Relaxed structures from a DFT study of ZrCp(NMe2)3 adsorbed on bare Ge(100), with buckled dimers (p(2×2))

They can include metastable forms and reference structures, such as a clean host or a free molecule. Learned potentials proposed many of the starting structures, and made any amorphous part.

A slab (C11Ge56H39N3Zr), relaxed in r2SCAN+rVV10 with the first 32 atoms held:
110
Lattice="11.3135 0 0 0 11.3135 0 0 0 34" pbc="T T F"
H 3.683 0.842 5.007
H 9.322 0.855 5
H 4.815 1.974 5.007
H 10.459 1.992 5
H 0.855 3.665 5
H 6.498 3.683 5.007
H 1.992 4.802 5
H 7.63 4.815 5.007
H 3.665 6.511 5
H 9.34 6.498 5.007
H 4.802 7.649 5
H 10.472 7.63 5.007
H 0.842 9.34 5.007
H 6.511 9.322 5
H 1.974 10.472 5.007
H 7.649 10.459 5
Ge 2.828 0 5.938
Ge 8.485 0 5.938
Ge 0 2.828 5.938
Ge 5.657 2.828 5.938
Ge 2.828 5.657 5.938
Ge 8.485 5.657 5.938
Ge 0 8.485 5.938
Ge 5.657 8.485 5.938
Ge 1.414 1.414 7.353
Ge 7.071 1.414 7.353
Ge 4.243 4.243 7.353
Ge 9.899 4.243 7.353
Ge 1.414 7.071 7.353
Ge 7.071 7.071 7.353
Ge 4.243 9.899 7.353
Ge 9.899 9.899 7.353
Ge 11.3 0.021 8.758
Ge 8.519 2.799 8.758
Ge 2.781 2.878 8.763
Ge 0.021 5.638 8.763
Ge 5.643 5.67 8.764
Ge 2.869 8.445 8.759
Ge 8.456 8.508 8.757
Ge 5.66 11.302 8.76
Ge 4.219 1.437 10.081
Ge 7.095 4.239 10.088
Ge 9.873 7.056 10.086
Ge 1.419 9.876 10.07
Ge 7.054 9.899 10.24
Ge 9.935 1.432 10.257
Ge 1.413 4.272 10.288
Ge 4.24 7.04 10.271
Ge 5.649 2.84 11.446
Ge 0.051 8.412 11.428
Ge 8.534 5.599 11.489
Ge 2.813 11.308 11.456
Ge 8.475 0.015 11.656
Ge 5.644 8.484 11.708
Ge 11.278 2.894 11.75
Ge 2.827 5.677 11.786
Ge 9.968 9.803 12.923
Ge 1.563 1.495 13.029
Ge 7.115 1.582 13.008
Ge 7.151 6.969 12.994
Ge 4.295 4.093 13.05
Ge 9.832 4.356 13.149
Ge 1.314 7.16 13.101
Ge 4.085 9.886 13.056
Ge 4.972 0.722 13.802
Ge 0.752 10.661 13.805
Ge 6.35 4.967 14.197
Ge 9.167 7.785 14.164
H 7.705 10.108 14.298
Ge 3.284 2.387 14.608
Ge 8.161 3.163 14.631
Ge 11 6.047 14.65
Ge 2.335 8.932 14.601
H 4.52 7.19 15.016
H 6.363 9.253 15.033
H 3.715 5.628 15.191
C 7.336 9.711 15.247
C 4.364 6.35 15.698
N 8.273 8.726 15.834
H 9.851 10.144 15.912
H 7.187 10.562 15.913
N 5.664 5.735 16.047
H 8.289 5.241 16.25
H 4.729 3.87 16.453
H 3.826 6.709 16.575
C 9.358 9.412 16.562
C 5.435 4.565 16.924
H 9.886 5.163 16.939
H 10.1 8.681 16.886
Zr 7.066 7.25 17.031
H 6.369 4.028 17.091
H 4.409 9.031 17.053
C 8.826 5.186 17.218
H 8.969 9.946 17.435
H 8.534 4.232 17.673
C 5.147 8.728 17.786
H 6.622 10.386 17.751
H 5.01 4.867 17.887
N 8.501 6.318 18.062
C 6.317 9.431 18.142
H 4.322 6.811 18.565
C 5.104 7.553 18.576
H 10.297 6.327 19.132
C 7.007 8.688 19.122
C 9.217 6.274 19.313
C 6.25 7.525 19.398
H 7.944 8.968 19.576
H 9.02 5.334 19.846
H 8.938 7.104 19.959
H 6.509 6.746 20.098

A slab (C11Ge56H39N3Zr), relaxed in r2SCAN+rVV10 with the first 32 atoms held:
110
Lattice="11.3135 0 0 0 11.3135 0 0 0 34" pbc="T T F"
H 3.683 0.842 5.007
H 9.322 0.855 5
H 4.815 1.974 5.007
H 10.459 1.992 5
H 0.855 3.665 5
H 6.498 3.683 5.007
H 1.992 4.802 5
H 7.63 4.815 5.007
H 3.665 6.511 5
H 9.34 6.498 5.007
H 4.802 7.649 5
H 10.472 7.63 5.007
H 0.842 9.34 5.007
H 6.511 9.322 5
H 1.974 10.472 5.007
H 7.649 10.459 5
Ge 2.828 0 5.938
Ge 8.485 0 5.938
Ge 0 2.828 5.938
Ge 5.657 2.828 5.938
Ge 2.828 5.657 5.938
Ge 8.485 5.657 5.938
Ge 0 8.485 5.938
Ge 5.657 8.485 5.938
Ge 1.414 1.414 7.353
Ge 7.071 1.414 7.353
Ge 4.243 4.243 7.353
Ge 9.899 4.243 7.353
Ge 1.414 7.071 7.353
Ge 7.071 7.071 7.353
Ge 4.243 9.899 7.353
Ge 9.899 9.899 7.353
Ge 11.301 0.013 8.764
Ge 8.525 2.788 8.759
Ge 2.78 2.875 8.763
Ge 0.019 5.636 8.763
Ge 5.636 5.67 8.758
Ge 2.859 8.45 8.758
Ge 8.463 8.514 8.757
Ge 5.67 11.309 8.759
Ge 4.221 1.437 10.08
Ge 7.094 4.237 10.071
Ge 9.914 7.096 10.086
Ge 1.418 9.874 10.087
Ge 7.072 9.916 10.241
Ge 9.931 1.416 10.27
Ge 1.386 4.244 10.288
Ge 4.226 7.036 10.257
Ge 2.82 0.005 11.443
Ge 8.557 5.606 11.429
Ge 5.663 2.842 11.456
Ge 0.058 8.436 11.49
Ge 8.487 0.012 11.709
Ge 2.764 5.692 11.749
Ge 5.645 8.495 11.658
Ge 11.295 2.828 11.783
Ge 7.171 7.005 12.928
Ge 1.568 1.361 13.045
Ge 4.163 4.095 13.027
Ge 10.003 9.82 12.996
Ge 4.077 9.856 13.009
Ge 7.087 1.572 13.058
Ge 9.812 4.341 13.099
Ge 1.304 7.139 13.148
Ge 4.937 0.686 13.803
Ge 6.309 4.907 13.805
Ge 9.191 7.803 14.167
Ge 0.694 10.622 14.195
H 6.825 9.208 14.351
Ge 3.272 2.373 14.605
Ge 8.038 3.326 14.6
Ge 10.929 5.965 14.645
Ge 2.496 8.811 14.633
H 9.796 1.139 14.957
H 7.705 10.574 15.011
H 0.034 1.956 15.169
C 7.256 9.608 15.273
C 10.616 1.307 15.661
N 8.265 8.691 15.852
N 11.229 0.012 16.036
H 6.873 7.092 15.954
H 6.429 9.779 15.964
H 0.337 8.639 16.209
H 1.781 0.946 16.448
H 10.227 1.851 16.521
C 7.607 7.597 16.592
C 1.077 0.251 16.922
H 8.353 6.866 16.906
H 7.848 1.212 17.013
H 0.427 7.079 16.979
Zr 9.72 9.938 17.039
H 1.606 10.63 17.11
C 0.446 8.152 17.2
H 7.08 7.979 17.473
H 1.436 8.443 17.57
C 8.192 0.509 17.763
H 6.593 10.28 17.814
H 0.765 0.692 17.875
N 10.698 8.555 18.1
C 7.543 10.638 18.173
C 9.378 0.626 18.529
H 10.088 1.436 18.48
C 8.331 10.012 19.159
H 10.754 6.826 19.275
C 10.823 7.914 19.385
C 9.469 10.822 19.385
H 8.1 9.077 19.646
H 0.487 8.135 19.837
H 10.044 8.24 20.07
H 10.272 10.619 20.076

A slab (C11Ge56H39N3Zr), relaxed in r2SCAN+rVV10 with the first 32 atoms held:
110
Lattice="11.3135 0 0 0 11.3135 0 0 0 34" pbc="T T F"
H 3.683 0.842 5.007
H 9.322 0.855 5
H 4.815 1.974 5.007
H 10.459 1.992 5
H 0.855 3.665 5
H 6.498 3.683 5.007
H 1.992 4.802 5
H 7.63 4.815 5.007
H 3.665 6.511 5
H 9.34 6.498 5.007
H 4.802 7.649 5
H 10.472 7.63 5.007
H 0.842 9.34 5.007
H 6.511 9.322 5
H 1.974 10.472 5.007
H 7.649 10.459 5
Ge 2.828 0 5.938
Ge 8.485 0 5.938
Ge 0 2.828 5.938
Ge 5.657 2.828 5.938
Ge 2.828 5.657 5.938
Ge 8.485 5.657 5.938
Ge 0 8.485 5.938
Ge 5.657 8.485 5.938
Ge 1.414 1.414 7.353
Ge 7.071 1.414 7.353
Ge 4.243 4.243 7.353
Ge 9.899 4.243 7.353
Ge 1.414 7.071 7.353
Ge 7.071 7.071 7.353
Ge 4.243 9.899 7.353
Ge 9.899 9.899 7.353
Ge 11.308 0.014 8.758
Ge 8.539 2.787 8.751
Ge 2.782 2.872 8.762
Ge 5.648 5.669 8.758
Ge 11.31 5.658 8.763
Ge 2.872 8.451 8.761
Ge 8.44 8.523 8.767
Ge 5.665 11.287 8.758
Ge 4.231 1.428 10.066
Ge 7.122 4.24 10.059
Ge 9.864 7.088 10.105
Ge 1.442 9.895 10.086
Ge 9.926 1.397 10.259
Ge 1.381 4.272 10.256
Ge 4.264 7.063 10.26
Ge 7.037 9.899 10.276
Ge 5.687 2.825 11.388
Ge 2.83 0.025 11.489
Ge 8.451 5.681 11.502
Ge 0.001 8.504 11.457
Ge 8.476 0.005 11.695
Ge 11.287 2.865 11.73
Ge 2.81 5.679 11.7
Ge 5.664 8.445 11.766
Ge 4.301 4.121 12.893
Ge 7.112 1.585 13.009
Ge 9.846 9.757 13.037
Ge 1.547 1.488 13.076
Ge 9.689 4.206 13.084
Ge 7.172 6.996 13.131
Ge 1.398 7.23 13.055
Ge 4.063 9.838 13.072
Ge 5.007 0.65 13.771
Ge 10.56 6.354 13.846
Ge 0.642 10.668 13.842
Ge 6.189 4.944 14.206
Ge 3.425 2.418 14.446
Ge 8.029 3.199 14.703
Ge 8.9 8.064 14.651
Ge 2.305 8.975 14.655
H 1.431 4.591 14.853
H 3.831 6.521 15.014
H 5.278 7.475 15.38
C 4.623 6.676 15.752
C 1.408 4.509 15.931
N 5.367 5.42 15.973
H 1.013 2.344 16.254
H 7.197 6.439 16.378
H 5.519 1.336 16.493
H 1.765 6.61 16.594
C 1.179 3.326 16.672
H 4.173 7.037 16.683
H 3.37 0.276 16.939
C 1.59 5.573 16.852
C 6.514 5.728 16.861
H 5.817 2.975 17.07
Zr 3.609 4.073 17.146
H 7.074 4.819 17.087
C 5.361 2.007 17.356
N 3.961 2.15 17.679
H 6.163 6.165 17.795
C 3.307 0.883 17.859
C 1.235 3.652 18.041
H 2.255 1.022 18.101
H 5.957 1.634 18.199
C 1.478 5.038 18.154
H 3.774 0.303 18.666
H 3.461 6.859 18.658
H 1.124 2.965 18.867
N 4.38 4.965 18.871
H 1.568 5.587 19.077
C 4.099 6.303 19.346
H 5.022 6.89 19.48
H 5.357 3.243 19.588
C 5.233 4.295 19.832
H 6.232 4.758 19.882
H 3.599 6.283 20.328
H 4.805 4.354 20.845

A slab (C11Ge56H39N3Zr), relaxed in r2SCAN+rVV10 with the first 32 atoms held:
110
Lattice="11.3135 0 0 0 11.3135 0 0 0 34" pbc="T T F"
H 3.683 0.842 5.007
H 9.322 0.855 5
H 4.815 1.974 5.007
H 10.459 1.992 5
H 0.855 3.665 5
H 6.498 3.683 5.007
H 1.992 4.802 5
H 7.63 4.815 5.007
H 3.665 6.511 5
H 9.34 6.498 5.007
H 4.802 7.649 5
H 10.472 7.63 5.007
H 0.842 9.34 5.007
H 6.511 9.322 5
H 1.974 10.472 5.007
H 7.649 10.459 5
Ge 2.828 0 5.938
Ge 8.485 0 5.938
Ge 0 2.828 5.938
Ge 5.657 2.828 5.938
Ge 2.828 5.657 5.938
Ge 8.485 5.657 5.938
Ge 0 8.485 5.938
Ge 5.657 8.485 5.938
Ge 1.414 1.414 7.353
Ge 7.071 1.414 7.353
Ge 4.243 4.243 7.353
Ge 9.899 4.243 7.353
Ge 1.414 7.071 7.353
Ge 7.071 7.071 7.353
Ge 4.243 9.899 7.353
Ge 9.899 9.899 7.353
Ge 11.304 0.011 8.755
Ge 8.521 2.794 8.754
Ge 2.783 2.871 8.764
Ge 0.009 5.651 8.764
Ge 5.652 5.665 8.759
Ge 2.885 8.429 8.753
Ge 8.442 8.527 8.765
Ge 5.663 11.303 8.762
Ge 4.235 1.447 10.086
Ge 7.097 4.231 10.087
Ge 9.872 7.084 10.094
Ge 1.449 9.874 10.052
Ge 9.91 1.402 10.244
Ge 1.394 4.269 10.269
Ge 4.269 7.04 10.269
Ge 7.04 9.913 10.266
Ge 0.018 8.493 11.441
Ge 2.833 11.303 11.444
Ge 5.641 2.865 11.466
Ge 8.461 5.678 11.489
Ge 8.468 0.024 11.699
Ge 11.284 2.84 11.709
Ge 2.845 5.641 11.736
Ge 5.667 8.462 11.738
Ge 1.533 1.427 13.005
Ge 7.067 1.578 13.033
Ge 1.454 7.227 13.041
Ge 9.874 9.777 13.003
Ge 4.259 4.096 13.073
Ge 9.729 4.223 13.073
Ge 7.207 7.05 13.084
Ge 4.073 9.836 13.051
Ge 4.922 0.676 13.783
Ge 10.622 6.373 13.796
Ge 0.681 10.622 13.833
Ge 6.235 5.064 14.235
Ge 3.232 2.346 14.573
Ge 8.002 3.277 14.622
Ge 8.958 8.084 14.579
Ge 2.367 8.924 14.672
H 3.735 5.876 15.663
H 5.409 7.556 15.698
H 6.196 1.24 16.055
N 5.776 5.507 16.157
H 9.5 5.662 16.229
H 7.063 7.201 16.218
H 4.059 4.246 16.27
C 4.33 5.296 16.382
C 6.017 6.947 16.381
H 8.404 0.623 16.808
H 5.341 2.587 16.814
C 5.983 1.709 17.029
H 10.145 3.23 17.155
C 9.306 5.285 17.223
H 4.063 5.616 17.391
H 5.734 7.22 17.402
H 5.348 1.028 17.613
N 7.197 2.083 17.714
C 9.661 4.012 17.72
Zr 7.108 4.107 17.651
C 8.12 0.982 17.809
H 8.28 7.008 18.191
H 7.675 0.135 18.348
H 9.026 1.281 18.334
C 8.652 5.996 18.26
C 9.213 3.929 19.057
N 5.655 4.389 19.106
H 6.018 6.454 19.341
H 5.139 2.365 19.367
C 8.597 5.157 19.394
H 3.804 3.505 19.619
H 9.303 3.075 19.711
H 4.352 5.962 19.665
C 4.885 3.348 19.757
C 5.404 5.654 19.76
H 8.149 5.398 20.345
H 5.073 3.336 20.841
H 5.621 5.599 20.839

A slab (C11Ge56H39N3Zr), relaxed in r2SCAN+rVV10 with the first 32 atoms held:
110
Lattice="11.3135 0 0 0 11.3135 0 0 0 34" pbc="T T F"
H 3.683 0.842 5.007
H 9.322 0.855 5
H 4.815 1.974 5.007
H 10.459 1.992 5
H 0.855 3.665 5
H 6.498 3.683 5.007
H 1.992 4.802 5
H 7.63 4.815 5.007
H 3.665 6.511 5
H 9.34 6.498 5.007
H 4.802 7.649 5
H 10.472 7.63 5.007
H 0.842 9.34 5.007
H 6.511 9.322 5
H 1.974 10.472 5.007
H 7.649 10.459 5
Ge 2.828 0 5.938
Ge 8.485 0 5.938
Ge 0 2.828 5.938
Ge 5.657 2.828 5.938
Ge 2.828 5.657 5.938
Ge 8.485 5.657 5.938
Ge 0 8.485 5.938
Ge 5.657 8.485 5.938
Ge 1.414 1.414 7.353
Ge 7.071 1.414 7.353
Ge 4.243 4.243 7.353
Ge 9.899 4.243 7.353
Ge 1.414 7.071 7.353
Ge 7.071 7.071 7.353
Ge 4.243 9.899 7.353
Ge 9.899 9.899 7.353
Ge 11.309 0.008 8.759
Ge 8.519 2.798 8.759
Ge 2.78 2.871 8.757
Ge 0.006 5.652 8.763
Ge 5.65 5.67 8.764
Ge 2.882 8.434 8.759
Ge 8.443 8.523 8.761
Ge 5.664 11.3 8.758
Ge 4.225 1.439 10.07
Ge 7.098 4.24 10.094
Ge 9.872 7.086 10.094
Ge 1.451 9.876 10.072
Ge 9.913 1.4 10.244
Ge 1.398 4.273 10.261
Ge 4.268 7.049 10.279
Ge 7.04 9.905 10.258
Ge 5.618 2.864 11.437
Ge 8.457 5.698 11.502
Ge 0.012 8.49 11.453
Ge 2.841 11.311 11.462
Ge 8.475 0.003 11.685
Ge 11.302 2.836 11.7
Ge 2.835 5.647 11.737
Ge 5.668 8.477 11.751
Ge 1.546 1.44 13.025
Ge 7.04 1.55 12.966
Ge 9.876 9.772 13.023
Ge 4.248 4.094 13.054
Ge 9.763 4.234 13.052
Ge 7.2 7.072 13.113
Ge 1.442 7.223 13.055
Ge 4.086 9.86 13.079
Ge 10.613 6.375 13.847
Ge 0.688 10.628 13.837
Ge 4.935 0.698 13.853
Ge 6.222 5.056 14.183
Ge 7.953 3.293 14.447
Ge 3.234 2.386 14.602
Ge 8.948 8.093 14.628
Ge 2.368 8.928 14.672
H 7.574 10.994 15.523
H 8.735 0.992 15.754
H 4.162 6.372 15.91
H 3.889 4.627 16.098
N 5.931 5.213 16.139
H 6.242 7.32 16.247
C 8.004 0.367 16.269
C 4.507 5.463 16.422
H 7.707 6.348 16.395
H 10.278 2.883 16.497
C 6.651 6.386 16.657
N 6.968 1.16 16.912
H 9.527 5.406 16.948
H 5.615 10.849 16.925
H 8.537 11.051 16.999
H 4.38 2.587 17.211
Zr 7.163 3.209 17.291
C 9.726 3.229 17.357
H 4.37 5.611 17.497
C 6.095 0.239 17.624
C 9.318 4.565 17.593
H 6.556 6.426 17.748
H 5.313 0.755 18.17
C 4.351 2.955 18.244
H 3.586 3.74 18.285
H 6.667 10.943 18.341
C 9.285 2.441 18.438
H 9.428 1.377 18.547
N 5.649 3.428 18.69
C 8.633 4.604 18.826
H 3.993 2.126 18.872
C 8.596 3.284 19.341
H 8.203 5.481 19.285
C 5.523 3.971 20.024
H 4.768 4.771 20.053
H 8.14 2.969 20.266
H 6.461 4.388 20.381
H 5.193 3.202 20.739
